Relaxed point defects in Pd2Se3 (Pmmn)

Each is one defect in a periodic cell, named by the atoms that it adds and removes. Nearby atoms may have rearranged, and its site needn't be the most stable one. Unless it was free, the lattice is the bulk crystal's, which may come from another functional.

One Pd vacancy (Pd23Se36, charge -2), loosely relaxed in r2SCAN+rVV10:
59
Lattice="5.8945 -5.9946 6.7008 5.8945 -5.9946 -6.7008 5.8945 11.9891 0" pbc="T T T"
Se 7.363 -4.534 -5.431
Se 10.315 -0.287 -4.771
Se 10.336 3.351 -4.777
Se 10.092 5.681 -4.588
Se 7.373 -5.689 -1.93
Se 7.374 -3.31 -1.945
Se 13.271 -3.32 -1.931
Se 7.38 0.319 -1.932
Se 13.301 0.293 -1.892
Se 7.371 2.702 -1.932
Se 13.265 2.675 -1.923
Se 7.364 6.358 -1.924
Se 7.352 8.747 -1.93
Se 10.308 -7.517 -1.376
Se 4.441 -1.501 -1.396
Se 10.319 -1.503 -1.375
Se 4.444 4.517 -1.378
Se 10.316 4.498 -1.375
Pd 2.904 -0.024 -0.054
Pd 11.768 -9.07 -0.035
Pd 8.837 -6.016 0.007
Pd 11.788 -6.038 0.003
Pd 2.952 -2.981 -0.012
Pd 5.903 -3.005 -0.017
Pd 8.844 -3.013 -0.009
Pd 11.789 -3.008 0
Pd 14.727 -3.027 -0.019
Pd 5.89 0.009 -0.015
Pd 8.842 -0.004 0.002
Pd 11.793 -0.016 0.016
Pd 2.957 3.022 0.015
Pd 5.894 3.001 -0.003
Pd 8.84 3.004 0.003
Pd 11.781 2.997 0.009
Pd 14.731 2.978 0.005
Pd 2.947 5.992 0
Pd 5.896 6.033 -0.003
Pd 8.845 6.008 -0.005
Pd 11.788 5.99 0.002
Pd 5.916 9.063 0.026
Pd 14.781 0.021 0.051
Se 7.367 -4.502 1.373
Se 13.24 -4.52 1.377
Se 7.365 1.5 1.373
Se 13.244 1.5 1.392
Se 7.376 7.516 1.373
Se 10.333 -8.738 1.92
Se 10.321 -6.349 1.926
Se 4.419 -2.668 1.915
Se 10.31 -2.696 1.926
Se 4.381 -0.286 1.893
Se 10.306 -0.313 1.936
Se 4.412 3.321 1.928
Se 10.311 3.321 1.934
Se 10.308 5.701 1.937
Se 7.591 -5.673 4.592
Se 7.35 -3.343 4.77
Se 7.369 0.287 4.771
Se 10.32 4.531 5.427

One Pd vacancy (Pd23Se36, charge -4), loosely relaxed in r2SCAN+rVV10:
59
Lattice="5.8945 -5.9946 6.7008 5.8945 -5.9946 -6.7008 5.8945 11.9891 0" pbc="T T T"
Se 7.876 -4.466 -4.97
Se 10.369 3.421 -4.886
Se 10.352 -0.133 -4.834
Se 10.254 5.871 -4.767
Se 13.241 -3.362 -1.996
Se 7.365 0.327 -2.004
Se 13.271 0.285 -2.004
Se 7.379 2.703 -2.035
Se 13.299 2.675 -2.021
Se 7.412 6.349 -2.001
Se 7.435 8.743 -2.009
Se 7.329 -5.664 -1.915
Se 7.322 -3.283 -1.9
Se 10.226 -7.426 -1.387
Se 4.415 -1.482 -1.36
Se 10.287 -1.528 -1.42
Se 4.398 4.487 -1.414
Se 10.333 4.532 -1.434
Pd 8.903 -9.04 -0.083
Pd 11.808 -6.099 -0.059
Pd 11.772 -3.012 -0.053
Pd 14.7 -3.021 -0.076
Pd 8.85 -0.002 -0.06
Pd 11.781 -0.014 -0.07
Pd 14.789 0.014 -0.089
Pd 8.869 2.989 -0.104
Pd 11.805 3.003 -0.091
Pd 5.954 3.052 -0.055
Pd 5.894 6.052 -0.113
Pd 5.918 9.062 -0.102
Pd 5.888 -5.981 0.021
Pd 8.808 -5.958 -0.007
Pd 2.951 -2.995 -0.002
Pd 5.876 -3.032 0.023
Pd 8.827 -3.004 0.009
Pd 5.925 -0.014 -0.033
Pd 8.845 5.992 -0.032
Pd 2.967 -0.086 0.22
Pd 2.991 3.098 0.198
Pd 11.498 -10.556 0.335
Se 13.207 -4.525 1.324
Se 7.399 1.518 1.325
Se 13.25 1.486 1.289
Se 7.335 7.505 1.307
Se 7.378 -4.491 1.446
Se 10.324 -8.964 1.897
Se 10.374 -6.421 1.862
Se 10.322 -2.721 1.914
Se 10.333 -0.287 1.892
Se 10.337 3.286 1.854
Se 10.279 5.689 1.947
Se 4.412 -2.776 1.968
Se 4.591 -0.364 1.996
Se 4.618 3.438 1.954
Se 7.355 0.242 4.689
Se 7.049 -5.689 5.311
Se 7.072 -3.307 5.294
Se 10.261 4.435 5.272
Pd 8.843 0.027 6.636

One Se vacancy (Pd24Se35, charge -2), relaxed in r2SCAN+rVV10:
59
Lattice="5.8945 -5.9946 6.7008 5.8945 -5.9946 -6.7008 5.8945 11.9891 0" pbc="T T T"
Se 7.37 -4.477 -5.36
Se 10.317 -0.291 -4.8
Se 10.315 3.32 -4.795
Se 10.307 5.704 -4.81
Se 7.366 0.281 -1.971
Se 13.263 0.35 -1.985
Se 7.37 2.68 -1.985
Se 13.27 2.749 -1.964
Se 13.219 -3.289 -1.918
Se 7.418 6.324 -1.918
Se 7.421 8.717 -1.923
Se 7.368 -4.48 -1.532
Se 10.249 -7.412 -1.372
Se 10.252 -1.551 -1.4
Se 4.482 -1.544 -1.376
Se 4.423 4.541 -1.404
Se 10.382 4.581 -1.395
Pd 11.771 0.018 -0.074
Pd 5.898 3.021 -0.05
Pd 8.859 3.01 -0.075
Pd 8.829 -8.974 -0.021
Pd 11.77 -8.99 -0.04
Pd 11.759 -5.992 0.029
Pd 2.979 -2.969 0.027
Pd 11.754 -2.971 0.016
Pd 14.726 -2.981 -0.014
Pd 2.967 0.028 -0.038
Pd 5.908 0.014 -0.029
Pd 8.83 -0.001 -0.038
Pd 14.735 0.013 -0.05
Pd 2.944 3.022 -0.036
Pd 11.8 3.023 -0.036
Pd 5.908 6.018 -0.016
Pd 8.877 6.001 0.02
Pd 5.911 9.008 -0.014
Pd 5.911 -5.894 0.086
Pd 8.818 -5.892 0.093
Pd 5.914 -3.061 0.088
Pd 8.823 -3.06 0.082
Se 7.381 1.536 1.319
Se 13.25 1.492 1.323
Se 13.252 -4.476 1.371
Se 7.382 7.508 1.374
Se 7.367 -4.474 1.509
Se 10.315 -8.725 1.906
Se 4.429 -0.226 1.903
Se 10.328 -0.237 1.881
Se 4.429 3.319 1.887
Se 10.301 3.272 1.881
Se 10.315 -6.347 1.98
Se 4.42 -2.603 1.979
Se 10.318 -2.611 1.969
Se 10.309 5.646 1.977
Se 7.385 -5.671 4.747
Se 7.352 -3.271 4.743
Se 7.314 0.313 4.775
Se 10.318 4.487 5.299
Pd 5.902 -5.988 6.671
Pd 8.826 0.019 6.683

One Se vacancy (Pd24Se35, charge -4), relaxed in r2SCAN+rVV10:
59
Lattice="5.8945 -5.9946 6.7008 5.8945 -5.9946 -6.7008 5.8945 11.9891 0" pbc="T T T"
Se 7.421 -4.48 -5.286
Se 10.308 -0.302 -4.774
Se 10.321 3.354 -4.76
Se 10.374 5.753 -4.726
Se 13.292 -3.064 -1.958
Se 7.331 0.079 -1.96
Se 7.338 2.584 -1.977
Se 7.339 -3.124 -1.937
Se 13.291 0.104 -1.932
Se 7.353 6.288 -1.944
Se 7.352 8.673 -1.943
Se 7.368 -7.49 -1.58
Se 10.436 -7.475 -1.393
Se 4.358 -1.547 -1.376
Se 10.308 -1.501 -1.4
Se 4.418 4.496 -1.398
Se 10.191 4.472 -1.393
Pd 11.815 -9.01 -0.004
Pd 8.792 -8.831 0.016
Pd 8.831 -6.098 -0.014
Pd 11.822 -5.923 -0.045
Pd 5.843 -3.028 0.001
Pd 8.866 -3.013 -0.034
Pd 11.817 -2.937 -0.013
Pd 14.75 -2.893 0.003
Pd 5.875 -0.1 0.002
Pd 8.809 -0.06 -0.016
Pd 0.046 0.032 0.016
Pd 2.947 -0.005 0.004
Pd 11.759 0.006 -0.033
Pd 14.789 0.023 0.006
Pd 8.805 2.923 -0.043
Pd 2.956 3.006 -0.003
Pd 5.877 2.964 -0.039
Pd 11.804 3.094 -0.018
Pd 11.832 5.825 0.019
Pd 5.886 5.981 -0.003
Pd 8.817 6.008 -0.003
Pd 5.894 8.985 0.001
Pd 8.798 8.952 0.015
Se 7.366 -4.515 1.255
Se 13.308 -4.453 1.346
Se 7.322 1.455 1.349
Se 13.26 1.508 1.255
Se 7.318 7.474 1.416
Se 10.348 -8.681 1.939
Se 10.4 -6.284 1.939
Se 10.334 -2.699 1.932
Se 4.415 -0.361 1.946
Se 10.289 -0.301 1.932
Se 4.426 3.3 1.927
Se 10.23 3.279 1.939
Se 10.278 5.677 1.943
Se 4.37 -2.759 1.969
Se 7.394 0.412 4.722
Se 7.387 -5.673 4.761
Se 7.383 -3.288 4.755
Se 10.383 4.539 5.325
Pd 8.857 0.035 6.659

One interstitial Pd atom (Pd25Se36, charge -2), relaxed in r2SCAN+rVV10:
61
Lattice="5.8945 -5.9946 6.7008 5.8945 -5.9946 -6.7008 5.8945 11.9891 0" pbc="T T T"
Pd 8.819 0.024 -6.582
Se 7.351 -4.579 -5.309
Se 10.304 3.304 -4.757
Se 10.331 5.687 -4.77
Se 10.315 -0.279 -4.648
Pd 8.192 -1.503 -3.694
Se 7.42 -3.233 -2.07
Se 7.399 0.24 -2.07
Se 7.364 -6.011 -1.964
Se 13.275 -3.279 -1.925
Se 13.275 0.309 -1.926
Se 13.275 2.794 -1.936
Se 7.284 2.942 -1.931
Se 7.3 6.229 -1.936
Se 7.313 8.678 -1.948
Se 4.377 -1.521 -1.471
Se 10.384 -7.504 -1.363
Se 10.346 -1.473 -1.407
Se 10.274 4.489 -1.391
Se 4.326 4.512 -1.304
Pd 5.911 -2.964 -0.132
Pd 8.863 -2.99 -0.097
Pd 5.902 -0.065 -0.12
Pd 2.945 -0.03 -0.052
Pd 8.853 0.035 -0.1
Pd 8.842 8.964 -0.064
Pd 8.851 -8.961 0.014
Pd 11.799 -9.005 0.042
Pd 8.843 -6.048 -0.024
Pd 11.781 -5.964 0.035
Pd 11.781 -2.968 0
Pd 14.719 -2.978 0.028
Pd 11.784 0.033 -0.01
Pd 14.737 0.011 0.008
Pd 5.818 3.024 0.008
Pd 8.785 3.039 -0.016
Pd 11.768 3.004 -0.02
Pd 5.839 5.986 0.038
Pd 8.798 5.981 -0.013
Pd 11.769 5.957 -0.041
Pd 5.866 8.985 -0.001
Pd 2.925 2.955 0.077
Se 7.363 -4.479 1.247
Se 7.317 1.469 1.281
Se 13.225 -4.437 1.423
Se 13.268 1.522 1.364
Se 7.359 7.508 1.361
Se 4.458 -2.721 1.837
Se 4.461 -0.342 1.839
Se 10.284 -6.279 1.944
Se 10.266 -2.65 1.898
Se 10.263 -0.271 1.89
Se 10.289 3.302 1.911
Se 10.288 5.695 1.91
Se 10.303 -8.667 1.953
Se 4.392 3.242 2.036
Se 7.341 -5.705 4.738
Se 7.377 -3.309 4.807
Se 7.389 0.315 4.832
Se 10.284 4.49 5.321
Pd 11.781 5.969 6.684

One interstitial Pd atom (Pd25Se36, charge -4), relaxed in r2SCAN+rVV10:
61
Lattice="5.8945 -5.9946 6.7008 5.8945 -5.9946 -6.7008 5.8945 11.9891 0" pbc="T T T"
Se 7.29 -4.562 -5.307
Se 10.305 3.168 -4.786
Se 10.307 5.702 -4.796
Se 10.311 0.122 -4.733
Se 10.154 -2.767 -4.57
Pd 9.062 -4.53 -3.196
Se 7.421 -6.196 -2.102
Se 7.478 -2.827 -2.066
Se 13.251 -3.272 -1.961
Se 13.31 2.805 -2.011
Se 7.336 6.26 -1.96
Se 7.357 8.669 -1.967
Se 13.229 0.297 -1.939
Se 7.302 0.282 -1.825
Se 7.249 2.743 -1.783
Se 10.433 -7.547 -1.464
Se 10.361 -1.354 -1.371
Se 10.251 4.435 -1.366
Se 4.433 -1.48 -1.291
Se 4.378 4.467 -1.223
Pd 8.903 -6.098 -0.15
Pd 8.898 -8.988 -0.069
Pd 5.932 -6.019 -0.144
Pd 5.941 -3.095 -0.125
Pd 8.884 -2.847 -0.055
Pd 11.812 -9.032 -0.038
Pd 11.814 -6.001 -0.044
Pd 14.725 -5.898 0.024
Pd 14.711 -3.008 -0.027
Pd 11.777 -2.94 -0.029
Pd 14.736 -0.004 -0.033
Pd 11.796 0.086 0.023
Pd 11.833 3.027 -0.036
Pd 5.868 6.042 0.021
Pd 8.834 6.001 -0.033
Pd 8.873 8.881 -0.043
Pd 5.892 8.985 -0.028
Pd 2.884 -0.072 0.069
Pd 5.828 0.034 0.14
Pd 8.821 0.055 0.074
Pd 2.892 2.972 0.104
Pd 8.795 2.997 0.093
Pd 5.799 2.953 0.192
Se 7.499 -4.531 1.154
Se 13.33 1.544 1.342
Se 13.178 -4.454 1.372
Se 7.359 7.492 1.355
Se 7.338 1.507 1.495
Se 10.319 -8.712 1.902
Se 10.316 -6.303 1.862
Se 4.515 -3.243 1.85
Se 10.322 -2.647 1.925
Se 10.394 3.239 1.919
Se 10.382 5.936 1.863
Se 10.332 -0.22 1.982
Se 4.278 -0.28 2.074
Se 7.394 -5.742 4.744
Se 7.402 0.32 4.745
Se 7.436 -3.365 4.767
Se 10.276 4.468 5.288
Pd 11.769 5.95 6.649

One interstitial Se atom (Pd24Se37, charge +2), relaxed in r2SCAN+rVV10:
61
Lattice="5.8945 -5.9946 6.7008 5.8945 -5.9946 -6.7008 5.8945 11.9891 0" pbc="T T T"
Pd 8.873 0.162 -6.6
Se 7.368 -1.497 -5.426
Se 7.401 -4.725 -5.237
Se 10.347 3.312 -4.779
Se 10.286 5.68 -4.775
Se 10.411 -0.283 -4.7
Se 7.397 -5.733 -1.923
Se 7.392 -3.356 -1.942
Se 13.258 -3.183 -1.927
Se 13.248 0.346 -1.941
Se 7.345 0.364 -1.94
Se 7.34 2.741 -1.926
Se 13.289 2.721 -1.935
Se 7.348 6.282 -1.935
Se 7.387 8.656 -1.947
Se 4.478 -1.535 -1.392
Se 10.258 -1.464 -1.394
Se 10.318 4.495 -1.395
Se 10.413 -7.513 -1.289
Se 4.323 4.511 -1.292
Pd 8.85 -8.996 0.02
Pd 8.841 -6.05 0.035
Pd 5.919 -3.043 -0.02
Pd 8.843 -3.009 -0.012
Pd 11.769 -2.885 0.006
Pd 14.731 -2.921 0.005
Pd 2.971 -0.112 0.008
Pd 5.896 0.01 -0.008
Pd 8.819 0.043 -0.02
Pd 11.759 0.036 -0.029
Pd 14.733 0.001 -0.02
Pd 8.834 3.016 -0.014
Pd 11.795 2.999 -0.021
Pd 5.896 3.052 0.033
Pd 5.887 5.995 0.014
Pd 8.836 5.984 -0.019
Pd 11.799 5.97 -0.008
Pd 8.873 8.949 -0.031
Pd 5.9 8.983 -0.024
Pd 5.904 11.905 0.01
Pd 11.758 -9.158 0.104
Pd 11.72 -5.835 0.111
Pd 3.013 2.839 0.111
Se 7.381 -4.514 1.371
Se 7.357 1.518 1.371
Se 13.254 1.489 1.36
Se 7.378 7.498 1.358
Se 13.233 -4.269 1.462
Se 4.443 -2.741 1.913
Se 10.278 -2.616 1.929
Se 4.46 -0.372 1.934
Se 10.294 -0.248 1.915
Se 10.317 3.312 1.901
Se 10.313 5.685 1.906
Se 10.223 -8.713 2.007
Se 10.199 -6.304 2.025
Se 4.536 3.304 2.023
Se 7.377 -5.808 4.775
Se 7.399 -3.46 4.83
Se 7.335 0.462 4.827
Se 10.317 4.496 5.296

One interstitial Se atom (Pd24Se37, charge -2), relaxed in r2SCAN+rVV10:
61
Lattice="5.8945 -5.9946 6.7008 5.8945 -5.9946 -6.7008 5.8945 11.9891 0" pbc="T T T"
Se 7.406 -4.523 -5.325
Se 10.33 -0.275 -4.802
Se 10.295 3.303 -4.753
Se 10.338 5.689 -4.754
Se 7.355 -1.508 -3.337
Se 7.362 -6.332 -1.995
Se 7.351 0.428 -1.952
Se 13.249 2.805 -1.957
Se 7.377 3.314 -1.986
Se 7.381 6.193 -1.95
Se 7.375 -3.427 -1.942
Se 13.267 -3.243 -1.938
Se 13.281 0.236 -1.919
Se 7.354 8.746 -1.916
Se 10.405 -7.547 -1.398
Se 4.428 -1.527 -1.386
Se 10.308 -1.472 -1.39
Se 10.313 4.496 -1.394
Se 4.338 4.553 -1.394
Pd 8.833 -6.148 -0.052
Pd 8.862 -3.014 -0.051
Pd 11.818 -9.039 -0.01
Pd 11.786 -5.977 -0.029
Pd 14.713 -5.942 -0.008
Pd 2.948 -2.994 -0.005
Pd 5.886 -3.046 -0.041
Pd 11.785 -2.957 -0.016
Pd 14.731 -2.974 0.008
Pd 2.952 -0.04 -0.013
Pd 5.872 0.018 -0.049
Pd 8.843 0.043 -0.048
Pd 11.788 -0.004 -0.011
Pd 14.751 -0.004 0.01
Pd 2.956 2.982 -0.027
Pd 11.766 2.978 -0.016
Pd 14.745 2.982 -0.027
Pd 5.904 3.145 -0.046
Pd 8.814 3.112 -0.019
Pd 11.822 5.877 -0.027
Pd 5.889 6.01 -0.019
Pd 8.867 6.013 -0.012
Pd 5.884 8.993 0.014
Pd 5.904 11.97 0.008
Se 7.404 -4.538 1.277
Se 7.334 1.539 1.278
Se 13.229 -4.463 1.374
Se 13.265 1.499 1.355
Se 7.369 7.491 1.363
Se 10.3 -8.714 1.892
Se 10.29 -6.317 1.883
Se 4.447 -2.712 1.921
Se 10.298 -2.659 1.906
Se 4.438 -0.333 1.911
Se 10.284 -0.28 1.914
Se 4.447 3.325 1.887
Se 10.308 3.296 1.929
Se 10.332 5.693 1.926
Se 7.362 0.358 4.749
Se 7.368 -5.745 4.762
Se 7.383 -3.353 4.751
Se 10.321 4.496 5.334

One interstitial Se atom (Pd24Se37, charge -4), relaxed in r2SCAN+rVV10:
61
Lattice="5.8945 -5.9946 6.7008 5.8945 -5.9946 -6.7008 5.8945 11.9891 0" pbc="T T T"
Se 7.392 -4.536 -5.317
Se 10.335 -0.229 -4.796
Se 10.301 3.25 -4.752
Se 10.334 5.733 -4.755
Se 7.36 -1.474 -3.342
Se 7.37 -6.31 -1.992
Se 7.376 -3.417 -1.964
Se 13.27 -3.249 -1.951
Se 13.263 2.803 -1.966
Se 7.366 3.343 -2.008
Se 7.372 6.166 -1.973
Se 13.277 0.243 -1.937
Se 7.355 0.43 -1.933
Se 7.357 8.765 -1.939
Se 10.406 -7.541 -1.376
Se 4.43 -1.523 -1.371
Se 10.31 -1.473 -1.373
Se 4.326 4.543 -1.379
Se 10.323 4.492 -1.384
Pd 8.862 -3.027 -0.056
Pd 5.9 3.134 -0.051
Pd 11.82 -9.042 -0.004
Pd 8.838 -6.128 -0.043
Pd 11.787 -5.958 -0.022
Pd 14.708 -5.944 -0.004
Pd 5.893 -3.052 -0.048
Pd 11.791 -2.963 -0.017
Pd 14.734 -2.979 0
Pd 2.944 -0.04 -0.013
Pd 5.866 0.028 -0.039
Pd 8.847 0.046 -0.035
Pd 11.793 0.005 -0.012
Pd 14.749 0.003 -0.001
Pd 2.952 2.956 -0.023
Pd 11.775 2.97 -0.022
Pd 14.746 2.985 -0.021
Pd 8.805 3.106 -0.033
Pd 11.823 5.883 -0.02
Pd 5.887 6.008 -0.028
Pd 8.858 6.01 -0.025
Pd 5.885 8.988 -0.002
Pd 8.843 8.986 -0.016
Pd 5.902 11.966 -0.001
Se 7.398 -4.535 1.286
Se 7.338 1.538 1.287
Se 13.238 -4.456 1.382
Se 13.27 1.5 1.358
Se 7.37 7.488 1.35
Se 10.303 -8.758 1.909
Se 10.293 -6.245 1.901
Se 4.448 -2.784 1.922
Se 10.299 -2.728 1.914
Se 4.427 -0.274 1.928
Se 10.299 -0.217 1.93
Se 10.301 3.206 1.919
Se 4.447 3.251 1.899
Se 10.321 5.772 1.924
Se 7.367 -5.747 4.75
Se 7.38 -3.35 4.742
Se 7.359 0.352 4.743
Se 10.317 4.495 5.332

One interstitial Se atom (Pd24Se37, charge +1, atomic moments summing to 0.8 μB), relaxed in r2SCAN+rVV10:
61
Lattice="5.8945 -5.9946 6.7008 5.8945 -5.9946 -6.7008 5.8945 11.9891 0" pbc="T T T"
Pd 8.878 0.137 -6.591
Se 7.367 -1.494 -5.304
Se 7.4 -4.676 -5.245
Se 10.34 3.309 -4.773
Se 10.295 5.682 -4.775
Se 10.48 -0.286 -4.685
Se 7.361 6.295 -1.954
Se 7.384 -5.742 -1.946
Se 7.385 -3.362 -1.935
Se 13.253 -3.209 -1.917
Se 13.265 0.321 -1.946
Se 7.352 0.368 -1.934
Se 7.354 2.747 -1.948
Se 13.273 2.699 -1.95
Se 7.37 8.672 -1.945
Se 4.475 -1.524 -1.394
Se 10.26 -1.476 -1.395
Se 10.317 4.495 -1.408
Se 10.406 -7.516 -1.294
Se 4.331 4.515 -1.297
Pd 8.821 -6.047 0.017
Pd 2.966 -3.013 -0.029
Pd 5.908 -3.037 -0.02
Pd 8.839 -3.009 -0.006
Pd 11.764 -2.908 0.01
Pd 14.728 -2.931 0.011
Pd 2.977 -0.088 0.01
Pd 5.899 0.007 -0.003
Pd 8.828 0.037 -0.02
Pd 11.771 0.014 -0.031
Pd 14.738 0.005 -0.018
Pd 5.914 3.045 0.013
Pd 8.839 3.012 -0.025
Pd 11.788 2.998 -0.032
Pd 14.726 2.998 0.005
Pd 5.906 5.989 0.002
Pd 8.843 5.991 -0.033
Pd 11.794 5.975 -0.023
Pd 5.895 8.983 -0.019
Pd 5.908 11.92 0.009
Pd 11.756 -9.131 0.111
Pd 11.712 -5.866 0.112
Pd 3.02 2.871 0.112
Se 7.37 -4.512 1.366
Se 7.367 1.514 1.365
Se 13.247 1.489 1.352
Se 7.386 7.499 1.351
Se 13.234 -4.319 1.455
Se 4.431 -2.725 1.913
Se 10.281 -2.642 1.938
Se 4.457 -0.353 1.94
Se 10.307 -0.27 1.911
Se 10.315 3.306 1.895
Se 10.314 5.681 1.895
Se 10.156 -8.7 2.015
Se 10.128 -6.32 2.031
Se 4.602 3.329 2.024
Se 7.385 -5.778 4.782
Se 7.393 -3.426 4.84
Se 7.34 0.433 4.841
Se 10.318 4.496 5.303

Pd in place of one Se atom (Pd25Se35, charge -2), relaxed in r2SCAN+rVV10:
60
Lattice="5.8945 -5.9946 6.7008 5.8945 -5.9946 -6.7008 5.8945 11.9891 0" pbc="T T T"
Pd 8.858 0.039 -6.688
Se 7.431 -4.502 -5.338
Se 10.325 3.373 -4.765
Se 10.366 5.763 -4.795
Se 10.319 -0.291 -4.742
Pd 7.365 -6.088 -1.984
Se 13.275 -3.051 -1.951
Se 13.259 -0.101 -1.961
Se 7.329 0.247 -1.958
Se 7.336 2.636 -1.968
Se 13.259 3.452 -1.989
Se 7.351 -3.64 -1.93
Se 7.353 6.303 -1.91
Se 7.387 8.678 -1.913
Se 10.396 -7.41 -1.361
Se 4.44 -1.588 -1.373
Se 10.207 -1.573 -1.39
Se 4.431 4.536 -1.375
Se 10.228 4.536 -1.374
Pd 11.747 -0.075 -0.061
Pd 14.777 -0.005 -0.066
Pd 11.82 -9 -0.039
Pd 8.832 -8.856 -0.041
Pd 11.823 -5.938 0.036
Pd 8.834 -3.157 -0.033
Pd 5.874 -3.147 -0.017
Pd 11.786 -2.948 -0.007
Pd 14.757 -2.894 -0.001
Pd 5.886 -0.07 -0.01
Pd 2.984 -0.025 -0.009
Pd 8.806 -0.03 -0.041
Pd 8.815 2.933 -0.049
Pd 2.962 3.03 -0.007
Pd 5.882 2.99 -0.023
Pd 11.785 3.102 -0.045
Pd 5.889 6.013 0.03
Pd 8.785 5.973 0.047
Pd 5.918 9.003 0.023
Pd 8.851 8.952 0.031
Pd 8.884 -6.049 0.122
Pd 11.72 5.915 0.119
Se 13.248 1.503 1.202
Se 7.323 1.467 1.35
Se 7.339 -4.621 1.393
Se 13.313 -4.42 1.359
Se 7.348 7.504 1.441
Se 10.342 -8.718 1.898
Se 4.449 -2.741 1.939
Se 10.283 -2.717 1.901
Se 4.432 -0.36 1.936
Se 10.282 -0.325 1.901
Se 10.275 3.21 1.896
Se 4.431 3.322 1.92
Se 10.387 -6.342 1.996
Se 10.217 5.584 1.99
Se 7.431 -5.654 4.749
Se 7.406 -3.26 4.744
Se 7.374 0.368 4.796
Se 10.406 4.513 5.311
Pd 5.944 -5.951 6.665

Pd in place of one Se atom (Pd25Se35, charge -4), relaxed in r2SCAN+rVV10:
60
Lattice="5.8945 -5.9946 6.7008 5.8945 -5.9946 -6.7008 5.8945 11.9891 0" pbc="T T T"
Se 7.438 -4.495 -5.324
Se 10.319 3.383 -4.755
Se 10.364 5.782 -4.776
Se 10.318 -0.292 -4.738
Pd 7.358 -6.11 -1.994
Se 13.262 -0.131 -1.971
Se 7.311 0.272 -1.979
Se 7.327 2.665 -2.001
Se 13.258 3.431 -2.015
Se 7.323 -3.681 -1.939
Se 13.279 -3.07 -1.947
Se 7.371 6.306 -1.905
Se 7.396 8.685 -1.892
Se 10.382 -7.421 -1.37
Se 4.429 -1.579 -1.371
Se 10.2 -1.578 -1.419
Se 4.431 4.549 -1.377
Se 10.257 4.567 -1.385
Pd 8.822 -8.884 -0.075
Pd 11.736 -0.088 -0.08
Pd 8.797 -0.027 -0.055
Pd 14.776 -0.015 -0.06
Pd 8.799 2.961 -0.067
Pd 11.773 3.08 -0.095
Pd 11.821 -9.006 -0.015
Pd 11.837 -5.979 0.037
Pd 14.745 -5.957 0.001
Pd 5.884 -3.116 0.011
Pd 8.814 -3.135 -0.021
Pd 11.781 -2.957 -0.017
Pd 14.761 -2.905 0.001
Pd 5.886 -0.053 -0.015
Pd 0.052 0.045 -0.023
Pd 2.979 -0.007 -0.016
Pd 2.969 3.028 0.003
Pd 5.893 2.995 -0.029
Pd 5.905 6.006 0.042
Pd 5.914 9.002 0.032
Pd 8.921 -6.046 0.122
Pd 11.711 5.945 0.122
Pd 8.807 5.982 0.065
Pd 8.852 8.96 0.055
Se 13.225 1.481 1.188
Se 7.346 1.47 1.349
Se 7.366 -4.607 1.373
Se 13.299 -4.424 1.365
Se 7.342 7.509 1.461
Se 10.305 -8.754 1.901
Se 10.289 -2.708 1.908
Se 4.432 -0.345 1.938
Se 10.275 -0.314 1.89
Se 10.267 3.213 1.882
Se 4.446 3.316 1.936
Se 10.426 -6.366 2.031
Se 4.445 -2.727 1.981
Se 10.235 5.594 2.033
Se 7.417 -5.651 4.743
Se 7.406 -3.249 4.753
Se 7.374 0.34 4.769
Se 10.41 4.506 5.316

Pd in place of one Se atom (Pd25Se35, charge -3, atomic moments summing to 0.8 μB), relaxed in r2SCAN+rVV10:
60
Lattice="5.8945 -5.9946 6.7008 5.8945 -5.9946 -6.7008 5.8945 11.9891 0" pbc="T T T"
Pd 8.857 0.038 -6.688
Se 7.426 -4.496 -5.33
Se 10.319 3.368 -4.753
Se 10.36 5.76 -4.792
Se 10.323 -0.3 -4.739
Pd 7.364 -6.102 -1.993
Se 13.262 -0.125 -1.971
Se 7.318 0.254 -1.972
Se 7.33 2.646 -1.975
Se 13.258 3.436 -2.011
Se 7.333 -3.665 -1.936
Se 13.28 -3.065 -1.948
Se 7.363 6.301 -1.906
Se 7.394 8.678 -1.893
Se 10.387 -7.414 -1.37
Se 4.431 -1.576 -1.368
Se 10.203 -1.574 -1.41
Se 4.43 4.544 -1.372
Se 10.245 4.558 -1.383
Pd 8.828 -8.871 -0.067
Pd 11.742 -0.082 -0.077
Pd 8.801 -0.025 -0.052
Pd 14.777 -0.016 -0.068
Pd 8.812 2.957 -0.056
Pd 11.78 3.094 -0.077
Pd 11.817 -9.002 -0.03
Pd 11.828 -5.967 0.041
Pd 5.877 -3.124 0
Pd 8.821 -3.142 -0.03
Pd 11.78 -2.955 -0.015
Pd 14.76 -2.905 0.003
Pd 5.884 -0.052 -0.013
Pd 2.979 -0.007 -0.011
Pd 2.964 3.032 0.003
Pd 5.886 3.001 -0.019
Pd 5.897 6.016 0.036
Pd 5.918 9.008 0.037
Pd 8.902 -6.048 0.122
Pd 11.718 5.934 0.118
Pd 8.8 5.984 0.056
Pd 8.853 8.966 0.052
Se 13.239 1.492 1.184
Se 7.339 1.474 1.345
Se 7.354 -4.605 1.379
Se 13.299 -4.424 1.362
Se 7.35 7.507 1.454
Se 10.317 -8.739 1.895
Se 10.283 -2.709 1.9
Se 4.432 -0.345 1.937
Se 10.28 -0.317 1.888
Se 10.281 3.204 1.887
Se 4.436 3.31 1.934
Se 10.407 -6.358 2.02
Se 4.45 -2.726 1.967
Se 10.227 5.581 2.01
Se 7.423 -5.655 4.746
Se 7.406 -3.257 4.753
Se 7.376 0.348 4.791
Se 10.409 4.503 5.313
Pd 5.942 -5.948 6.668
